Relaxed surfaces of TeBiAcO2 (I4mm)

Miller indices refer to the conventional cell with roughly a = 4.1 Å, c = 13.0 Å. A slab's termination, or an adsorbate's site, needn't be the most stable one. Unless it was free, the lattice is the bulk crystal's, which may come from another functional.

A (001) slab (4 Ac, 4 Bi, 8 O and 4 Te atoms), relaxed in r2SCAN+rVV10 with the first 6 atoms held:
20
Lattice="5.8284 0 0 0 5.8284 0 0 0 28.804" pbc="T T F"
Bi 0 0 12.366
Bi 2.914 2.914 12.366
Te 2.914 0 14.402
Te 0 2.914 14.402
Ac 0 0 16.397
Ac 2.914 2.914 16.397
Te 0 0 8.059
Ac 2.914 0 9.903
Ac 0 2.914 9.903
O 1.5 1.5 11.203
O 4.329 1.5 11.203
O 1.5 4.329 11.203
O 4.329 4.329 11.203
O 1.428 1.428 17.716
O 4.4 1.428 17.716
O 1.428 4.4 17.716
O 4.4 4.4 17.716
Bi 2.914 0 18.875
Bi 0 2.914 18.875
Te 2.914 2.914 20.66

A (110) slab (10 Ac, 10 Bi, 20 O and 10 Te atoms), relaxed in r2SCAN+rVV10 with the first 24 atoms held:
50
Lattice="5.8284 0 0 0 13.004 0 0 0 30.3711" pbc="T T F"
O 1.457 3.401 12.271
O 4.371 3.401 12.271
O 1.457 9.903 12.271
O 4.371 9.903 12.271
Te 0 0.035 13.728
Ac 2.914 2.03 13.728
Bi 0 4.501 13.728
Te 2.914 6.537 13.728
Ac 0 8.532 13.728
Bi 2.914 11.003 13.728
O 1.457 3.401 15.186
O 4.371 3.401 15.186
O 1.457 9.903 15.186
O 4.371 9.903 15.186
Te 2.914 0.035 16.643
Ac 0 2.03 16.643
Bi 2.914 4.501 16.643
Te 0 6.537 16.643
Ac 2.914 8.532 16.643
Bi 0 11.003 16.643
O 1.457 3.401 18.1
O 4.371 3.401 18.1
O 1.457 9.903 18.1
O 4.371 9.903 18.1
Te 2.914 6.872 7.606
Ac 0 8.774 7.952
Bi 0 4.796 8.456
O 1.412 3.565 9.436
O 4.416 3.565 9.436
O 1.311 9.89 9.409
O 4.517 9.89 9.409
Te 0 6.654 10.688
Ac 2.914 8.671 10.675
Te 2.914 0.115 10.758
Ac 0 2.027 10.775
Bi 2.914 4.469 10.825
Bi 0 10.994 10.852
Bi 0 4.492 19.519
Bi 2.914 10.971 19.547
Te 2.914 6.617 19.613
Ac 0 8.529 19.596
Te 0 0.152 19.683
Ac 2.914 2.169 19.696
O 1.412 10.067 20.935
O 4.416 10.067 20.935
O 1.311 3.388 20.962
O 4.517 3.388 20.962
Bi 0 11.298 21.916
Ac 0 2.272 22.419
Te 2.914 0.37 22.765

A (001) slab (2 Ac, 2 Bi, 4 O and 2 Te atoms), relaxed in r2SCAN+rVV10 with the first 4 atoms held:
10
Lattice="4.1213 0 0 0 4.1213 0 0 0 26.7675" pbc="T T F"
O 2.061 0 11.266
O 0 2.061 11.266
Bi 0 0 12.366
Te 2.061 2.061 14.402
Te 0 0 7.915
Ac 2.061 2.061 9.801
Ac 0 0 16.247
O 2.061 0 17.75
O 0 2.061 17.75
Bi 2.061 2.061 18.669

A (103) slab (5 Ac, 5 Bi, 10 O and 5 Te atoms), relaxed in r2SCAN+rVV10 with the first 7 atoms held:
25
Lattice="4.1213 0 0 -2.0607 8.9718 0 0 0 29.2406" pbc="T T F"
O 2.061 7.177 12.38
O 0 5.757 13.874
Ac 0 3.344 14.422
Te 2.061 0.478 14.541
Bi 2.061 6.554 14.631
O 2.061 4.337 15.367
O 0 2.917 16.86
O 2.06 2.408 7.998
Ac 2.061 0.055 8.55
Te 2.059 6.305 8.565
Bi 0 3.132 8.851
O -0.001 1.033 9.463
O 0 8.622 10.945
Ac 0 6.179 11.39
Te 2.06 3.342 11.484
Bi 0 0.348 11.804
Ac 0.001 0.524 17.397
Te -0.002 6.657 17.536
Bi 2.062 3.745 17.752
O 2.061 1.479 18.366
O 0.001 0.166 19.829
Te 0.001 3.835 20.415
Bi 2.062 0.954 20.521
Ac 2.062 6.729 20.454
O 0.001 7.777 21.139

A (105) slab (12 Ac, 12 Bi, 24 O and 12 Te atoms), relaxed in r2SCAN+rVV10 with the first 22 atoms held:
60
Lattice="8.2427 0 0 -2.0607 12.1834 0 0 0 28.9968" pbc="T T F"
Te 2.061 5.231 12.299
Te 6.182 5.231 12.299
Ac 0 8.039 12.886
Ac 4.121 8.039 12.886
O 0 10.513 12.946
O 4.121 10.513 12.946
Bi 2.061 11.1 13.876
Bi 6.182 11.1 13.876
O 2.061 8.77 14.046
O 6.182 8.77 14.046
Te 2.061 1.746 14.498
Te 6.182 1.746 14.498
Ac 0 4.553 15.086
Ac 4.121 4.553 15.086
O 0 7.028 15.146
O 4.121 7.028 15.146
Bi 2.061 7.615 16.075
Bi 6.182 7.615 16.075
O 2.061 5.285 16.245
O 6.182 5.285 16.245
Te 0 10.444 16.698
Te 4.121 10.444 16.698
Te 0.114 0.297 7.897
O 1.704 5.23 8.275
Ac 2.094 2.97 8.627
O 6.477 5.372 8.632
Ac 6.439 2.947 8.674
O 4.259 3.103 9.545
Bi 0.388 5.894 9.684
Bi 4.879 6.152 9.736
O 0.117 3.607 9.89
Te 6.225 8.703 10.015
Te 2.103 8.794 10.074
Ac 4.212 11.448 10.649
Ac 0.014 11.455 10.656
O 6.299 1.745 10.763
O 2.091 1.752 10.77
O 4.168 0.063 11.638
Bi 4.262 2.27 11.687
O -2.012 12.161 11.829
Bi 0.175 2.253 11.85
O 3.841 3.45 17.248
O 0.047 3.552 17.309
Ac 0.016 1.09 17.391
Ac 4.114 1.072 17.39
Bi 2.227 4.428 18.277
O 6.175 1.538 18.549
O 2.061 1.508 18.586
Bi 6.702 4.37 18.629
Te -0.031 6.916 18.8
Te 4.051 6.875 18.89
Ac 6.149 9.636 19.511
Ac 2.073 9.747 19.555
O 6.171 12.102 19.608
O 4.106 0.021 19.682
O -0.043 10.472 20.44
Bi 2.002 0.498 20.458
Bi 6.272 0.562 20.455
O 4.139 10.47 20.458
Te -0.127 3.339 20.996

A (116) slab (6 Ac, 6 Bi, 12 O and 6 Te atoms), relaxed in r2SCAN+rVV10 with the first 10 atoms held:
30
Lattice="5.8284 0 0 0 10.8954 0 0 0 24.7387" pbc="T T F"
Ac 0 0.415 11.378
Te 0 7.781 11.516
O 1.457 2.402 11.609
O 4.371 2.402 11.609
Bi 0 4.228 11.621
Ac 2.914 8.972 13.117
O 1.457 0.064 13.348
O 4.371 0.064 13.348
Te 2.914 5.443 13.256
Bi 2.914 1.889 13.361
Ac 0 5.126 7.941
Te 0 1.785 7.96
O 1.43 7.069 8.219
O 4.398 7.069 8.219
Bi 0 8.634 8.655
Ac 2.914 2.683 9.641
O 1.494 4.744 9.745
O 4.335 4.744 9.745
Bi 2.914 6.579 9.83
Te 2.914 10.1 9.782
Te 0 3.08 14.88
Ac 0 6.628 14.967
O 1.489 8.571 15.086
O 4.34 8.571 15.086
Bi 0 10.778 15.136
Ac 2.914 4.325 16.499
Te 2.914 0.815 16.631
O 1.575 6.21 16.69
O 4.253 6.21 16.69
Bi 2.914 8.009 16.681

A (001) slab (8 Ac, 8 Bi, 16 O and 8 Te atoms), relaxed in r2SCAN+rVV10 with the first 12 atoms held:
40
Lattice="5.8284 0 0 0 11.6569 0 0 0 28.804" pbc="T T F"
Bi 0 0 12.366
Bi 2.914 2.914 12.366
Bi 0 5.828 12.366
Bi 2.914 8.743 12.366
Te 2.914 0 14.402
Te 0 2.914 14.402
Te 2.914 5.828 14.402
Te 0 8.743 14.402
Ac 0 0 16.397
Ac 2.914 2.914 16.397
Ac 0 5.828 16.397
Ac 2.914 8.743 16.397
Te 0 0 8.055
Te 0 5.828 8.055
Ac 2.914 0 9.907
Ac 0 2.914 9.897
Ac 2.914 5.828 9.907
Ac 0 8.743 9.897
O 1.5 1.504 11.197
O 4.33 1.503 11.198
O 1.5 4.325 11.197
O 4.33 4.326 11.198
O 1.498 7.331 11.198
O 4.329 7.332 11.197
O 1.498 10.154 11.198
O 4.329 10.153 11.197
O 4.145 1.239 17.568
O 4.145 4.59 17.568
O 1.684 7.067 17.568
O 1.684 10.418 17.568
O 1.338 1.482 17.819
O 1.338 4.347 17.819
O 4.491 7.31 17.819
O 4.491 10.175 17.819
Bi 2.914 0 18.831
Bi 2.914 5.828 18.831
Bi 0.398 2.914 19.156
Bi 5.431 8.743 19.156
Te 2.578 2.914 20.903
Te 3.25 8.743 20.903
